Relaxed structures: Fm-3m CaF2(110) on I-42d CuAlS2(101)

3 cells of CaF2(110) on 2 of CuAlS2(101), with [001] along [010]; the film is strained by +1.7% and −2.8% in the plane and +0.3% along its normal. The learned potential PET-MAD placed the film on the substrate, for up to three pairs of terminations. DFT then relaxed up to 6 Å on each side of the interface, with the rest of the substrate held and the rest of the film rigid, and the same atoms of each slab alone.

The interface (16 Al, 30 Ca, 16 Cu, 60 F and 32 S atoms), relaxed in r2SCAN+rVV10:
154
Lattice="5.2772 0 0 0 11.7037 0 0 0 51.2" pbc="T T F"
S 3.625 3.98 6.876
S 0.986 9.832 6.876
Cu 5.18 2.683 7.485
Cu 2.542 8.535 7.485
Cu 4.951 5.254 8.114
Cu 2.312 11.106 8.114
S 1.429 1.525 8.414
S 4.068 7.377 8.414
Al 2.724 3.387 8.818
Al 0.085 9.239 8.818
S 1.389 5.112 9.532
S 4.028 10.964 9.532
Al 5.268 1.062 10.113
Al 2.629 6.914 10.113
S 3.947 2.801 10.671
S 1.308 8.653 10.671
Cu 5.276 4.571 11.275
Cu 2.637 10.423 11.275
S 1.284 0.474 11.87
S 3.923 6.326 11.87
Cu 2.639 2.234 12.458
Cu 0 8.086 12.458
S 1.319 4.01 13.078
S 3.958 9.862 13.078
Al 2.639 5.755 13.636
Al 0 11.607 13.636
S 3.993 1.663 14.225
S 1.354 7.515 14.225
Al 0 3.424 14.813
Al 2.639 9.276 14.813
S 3.958 5.169 15.371
S 1.319 11.02 15.371
Cu 2.639 1.093 15.991
Cu 0 6.945 15.991
S 1.284 2.853 16.58
S 3.923 8.705 16.58
Cu 2.639 4.614 17.169
Cu 0 10.466 17.169
S 3.958 0.538 17.788
S 1.319 6.39 17.788
Al 0 2.283 18.346
Al 2.639 8.134 18.346
S 3.993 4.043 18.935
S 1.354 9.895 18.935
Al 0.019 5.79 19.54
Al 2.628 11.667 19.516
S 1.303 1.688 20.109
S 3.942 7.51 20.093
Cu 5.219 9.318 20.649
Cu 2.664 3.444 20.723
S 1.296 5.2 21.311
S 3.926 11.104 21.267
Cu 0.042 1.107 21.961
Cu 2.731 6.89 21.974
S 1.374 8.728 22.339
S 3.95 2.862 22.54
Al 2.594 10.512 22.982
Al 0.023 4.624 23.097
S 1.278 0.44 23.802
S 4.058 6.387 23.793
Al 0.035 8.237 24.024
Al 2.53 2.249 24.199
S 3.855 9.815 24.666
S 1.334 4.005 24.789
F 0.829 8.069 25.561
F 3.446 1.871 25.674
Ca 4.609 11.491 26.761
Ca 4.664 3.689 26.875
F 3.222 5.429 27.009
Ca 4.42 7.297 26.957
F 0.452 1.656 27.094
F 0.468 5.577 27.189
F 3.954 9.453 27.571
F 3.328 0.008 28.612
F 0.707 11.212 28.648
F 3.284 3.362 28.709
Ca 1.929 5.474 28.807
F 0.605 7.645 28.758
Ca 2.057 9.384 28.844
Ca 1.828 1.641 28.863
F 0.636 3.572 28.911
F 3.188 7.377 28.922
F 0.572 1.558 30.723
Ca 4.549 3.55 30.728
F 3.265 5.445 30.729
F 0.604 5.548 30.731
Ca 4.609 7.465 30.713
F 0.659 9.444 30.734
F 3.3 9.47 30.701
Ca 4.585 11.364 30.68
F 3.224 1.595 30.756
Ca 1.939 1.608 32.638
F 0.624 3.558 32.638
F 3.254 3.559 32.638
Ca 1.939 5.51 32.638
F 0.624 7.459 32.638
F 3.254 7.46 32.638
Ca 1.939 9.411 32.638
F 0.624 11.361 32.638
F 3.254 11.362 32.638
F 0.615 1.609 34.562
F 3.263 1.608 34.563
Ca 4.578 3.559 34.563
F 0.615 5.51 34.562
F 3.263 5.509 34.563
Ca 4.578 7.46 34.563
F 0.615 9.411 34.562
F 3.263 9.41 34.563
Ca 4.578 11.361 34.563
Ca 1.939 1.608 36.487
F 0.624 3.558 36.487
F 3.254 3.559 36.487
Ca 1.939 5.51 36.487
F 0.624 7.459 36.487
F 3.254 7.46 36.487
Ca 1.939 9.411 36.487
F 0.624 11.361 36.487
F 3.254 11.362 36.487
F 0.615 1.609 38.411
F 3.263 1.608 38.412
Ca 4.578 3.559 38.412
F 0.615 5.51 38.411
F 3.263 5.509 38.412
Ca 4.578 7.46 38.412
F 0.615 9.411 38.411
F 3.263 9.41 38.412
Ca 4.578 11.361 38.412
Ca 1.939 1.608 40.317
F 0.624 3.557 40.347
F 3.258 3.557 40.347
Ca 1.939 5.509 40.317
F 0.624 7.458 40.347
F 3.258 7.458 40.347
Ca 1.939 9.41 40.317
F 0.624 11.36 40.347
F 3.258 11.36 40.347
F 0.608 1.606 42.24
F 3.268 1.605 42.239
F 0.608 5.507 42.24
F 3.268 5.506 42.239
F 0.608 9.408 42.24
F 3.268 9.408 42.239
Ca 4.578 3.556 42.33
Ca 4.578 7.457 42.33
Ca 4.578 11.358 42.33
Ca 1.939 1.604 44.028
Ca 1.939 5.505 44.028
Ca 1.939 9.406 44.028
F 0.679 3.554 44.199
F 3.202 3.556 44.196
F 0.679 7.456 44.199
F 3.202 7.457 44.196
F 0.679 11.357 44.199
F 3.202 11.358 44.196

The strained slab of Fm-3m CaF2(110) alone (30 Ca and 60 F atoms), relaxed in r2SCAN+rVV10:
90
Lattice="5.2772 0 0 0 11.7037 0 0 0 30.72" pbc="T T F"
F 0.573 1.536 6.71
F 3.319 1.536 6.71
F 0.573 5.438 6.71
F 3.319 5.438 6.711
F 0.573 9.339 6.71
F 3.319 9.339 6.71
Ca 4.584 3.487 6.861
Ca 4.584 7.388 6.861
Ca 4.584 11.289 6.861
Ca 1.945 1.537 8.568
Ca 1.945 5.438 8.568
Ca 1.945 9.339 8.568
F 0.636 3.487 8.656
F 3.255 3.487 8.656
F 0.636 7.389 8.656
F 3.255 7.388 8.656
F 0.636 11.29 8.656
F 3.255 11.29 8.656
F 0.622 1.537 10.546
F 3.268 1.537 10.546
F 0.622 5.439 10.546
F 3.268 5.439 10.546
F 0.622 9.34 10.546
F 3.268 9.34 10.546
Ca 4.584 3.488 10.576
Ca 4.584 7.389 10.576
Ca 4.584 11.291 10.576
Ca 1.945 1.538 12.473
F 0.63 3.488 12.473
F 3.259 3.489 12.473
Ca 1.945 5.44 12.473
F 0.63 7.389 12.473
F 3.259 7.39 12.473
Ca 1.945 9.341 12.473
F 0.63 11.291 12.473
F 3.259 11.292 12.473
F 0.621 1.539 14.397
F 3.268 1.538 14.398
Ca 4.583 3.489 14.398
F 0.621 5.44 14.397
F 3.268 5.439 14.398
Ca 4.583 7.39 14.398
F 0.621 9.341 14.397
F 3.268 9.34 14.398
Ca 4.583 11.291 14.398
Ca 1.945 1.538 16.322
F 0.63 3.488 16.322
F 3.259 3.489 16.322
Ca 1.945 5.44 16.322
F 0.63 7.389 16.322
F 3.259 7.39 16.322
Ca 1.945 9.341 16.322
F 0.63 11.291 16.322
F 3.259 11.292 16.322
F 0.621 1.539 18.246
F 3.268 1.538 18.247
Ca 4.583 3.489 18.247
F 0.621 5.44 18.246
F 3.268 5.439 18.247
Ca 4.583 7.39 18.247
F 0.621 9.341 18.246
F 3.268 9.34 18.247
Ca 4.583 11.291 18.247
Ca 1.945 1.538 20.152
F 0.629 3.487 20.182
F 3.264 3.487 20.183
Ca 1.945 5.439 20.152
F 0.629 7.388 20.182
F 3.264 7.388 20.183
Ca 1.945 9.34 20.152
F 0.629 11.29 20.182
F 3.264 11.29 20.183
F 0.614 1.536 22.076
F 3.274 1.535 22.074
F 0.614 5.437 22.076
F 3.274 5.436 22.074
F 0.614 9.338 22.076
F 3.274 9.338 22.074
Ca 4.583 3.486 22.165
Ca 4.583 7.387 22.165
Ca 4.583 11.288 22.165
Ca 1.945 1.534 23.863
Ca 1.945 5.435 23.863
Ca 1.945 9.336 23.863
F 0.684 3.484 24.034
F 3.208 3.486 24.031
F 0.684 7.386 24.034
F 3.208 7.387 24.031
F 0.684 11.287 24.034
F 3.208 11.288 24.031

The interface (16 Al, 30 Ca, 16 Cu, 60 F and 32 S atoms), relaxed in r2SCAN+rVV10:
154
Lattice="5.2772 0 0 0 11.7037 0 0 0 50.4" pbc="T T F"
S 1.328 1.626 6.5
S 3.966 7.478 6.5
S 1.307 5.178 7.432
S 3.946 11.03 7.432
Al 2.225 3.203 7.658
Al 4.864 9.055 7.658
Al 0.011 0.973 8.138
Al 2.65 6.825 8.138
S 4.05 2.791 8.841
S 1.412 8.643 8.841
Cu 0.157 4.574 9.301
Cu 2.795 10.426 9.301
S 1.29 0.417 9.955
S 3.929 6.269 9.955
Cu 2.597 2.208 10.504
Cu 5.235 8.059 10.504
S 1.332 4.004 11.181
S 3.97 9.855 11.181
Al 2.639 5.755 11.729
Al 0 11.607 11.729
S 3.993 1.663 12.318
S 1.354 7.515 12.318
Al 0 3.424 12.906
Al 2.639 9.276 12.906
S 3.958 5.169 13.464
S 1.319 11.02 13.464
Cu 2.639 1.093 14.084
Cu 0 6.945 14.084
S 1.284 2.853 14.673
S 3.923 8.705 14.673
Cu 2.639 4.614 15.261
Cu 0 10.466 15.261
S 3.958 0.538 15.881
S 1.319 6.39 15.881
Al 0 2.283 16.439
Al 2.639 8.134 16.439
S 3.993 4.043 17.028
S 1.354 9.895 17.028
Al 0 5.803 17.617
Al 2.639 11.655 17.617
S 1.319 1.696 18.174
S 3.958 7.548 18.174
Cu 2.639 3.472 18.794
Cu 0 9.324 18.794
S 1.294 5.246 19.399
S 3.942 11.084 19.364
Cu 5.253 1.156 19.965
Cu 2.672 6.986 20.016
S 3.991 2.964 20.574
S 1.321 8.767 20.579
Al 2.661 10.483 21.125
Al 0.03 4.687 21.194
S 1.438 0.608 21.63
S 4.032 6.46 21.796
Al 2.726 2.344 22.336
Al 0.08 8.229 22.404
S 1.394 4.103 22.937
S 4.005 10.014 22.877
Cu 5.031 0.35 22.996
Cu 2.341 6.16 23.227
S 3.681 1.645 24.192
Cu 0.337 2.661 24.196
S 1.131 7.7 24.257
Cu 2.55 9.335 24.395
F 0.786 2.342 26.238
F 3.206 9.948 26.257
F 3.274 6.093 26.484
Ca 4.553 0.224 26.621
Ca 4.63 7.961 26.603
F 0.486 10.018 26.603
Ca 4.546 4.2 26.715
F 0.54 6.026 26.714
F 3.584 2.204 27.019
F 3.241 0.088 28.448
F 0.618 0.326 28.418
Ca 1.951 6.121 28.432
F 3.266 8.092 28.414
Ca 1.903 9.976 28.396
Ca 1.925 2.214 28.456
F 0.607 4.077 28.51
F 3.215 4.243 28.547
F 0.632 8.051 28.485
F 0.605 10.026 30.342
Ca 4.559 0.24 30.38
F 0.595 2.183 30.406
F 3.246 2.178 30.354
Ca 4.567 4.154 30.407
F 0.611 6.095 30.369
F 3.263 6.145 30.395
Ca 4.568 8.06 30.39
F 3.241 9.978 30.386
F 0.612 0.249 32.295
F 3.242 0.251 32.295
Ca 1.927 2.201 32.296
F 0.612 4.151 32.295
F 3.242 4.152 32.295
Ca 1.927 6.102 32.296
F 0.612 8.052 32.295
F 3.242 8.053 32.295
Ca 1.927 10.003 32.296
Ca 4.565 0.25 34.22
F 0.603 2.201 34.22
F 3.25 2.2 34.22
Ca 4.565 4.152 34.22
F 0.603 6.102 34.22
F 3.25 6.101 34.22
Ca 4.565 8.053 34.22
F 0.603 10.004 34.22
F 3.25 10.003 34.22
F 0.612 0.249 36.145
F 3.242 0.251 36.144
Ca 1.927 2.201 36.145
F 0.612 4.151 36.145
F 3.242 4.152 36.144
Ca 1.927 6.102 36.145
F 0.612 8.052 36.145
F 3.242 8.053 36.144
Ca 1.927 10.003 36.145
Ca 4.565 0.25 38.069
F 0.603 2.201 38.069
F 3.25 2.2 38.069
Ca 4.565 4.152 38.069
F 0.603 6.102 38.069
F 3.25 6.101 38.069
Ca 4.565 8.053 38.069
F 0.603 10.004 38.069
F 3.25 10.003 38.069
F 0.612 0.249 40.005
F 3.246 0.248 40.005
Ca 1.927 2.2 39.974
F 0.612 4.15 40.005
F 3.246 4.15 40.005
Ca 1.927 6.102 39.974
F 0.612 8.051 40.005
F 3.246 8.051 40.005
Ca 1.927 10.003 39.974
F 0.596 2.198 41.898
F 3.256 2.198 41.896
F 0.596 6.099 41.898
F 3.256 6.099 41.896
F 0.596 10.001 41.898
F 3.256 10 41.896
Ca 4.565 0.247 41.988
Ca 4.565 4.148 41.988
Ca 4.565 8.05 41.988
Ca 1.927 2.196 43.685
Ca 1.927 6.098 43.685
Ca 1.927 9.999 43.685
F 0.667 0.246 43.856
F 3.19 0.247 43.854
F 0.667 4.147 43.856
F 3.19 4.148 43.854
F 0.667 8.048 43.856
F 3.19 8.049 43.854
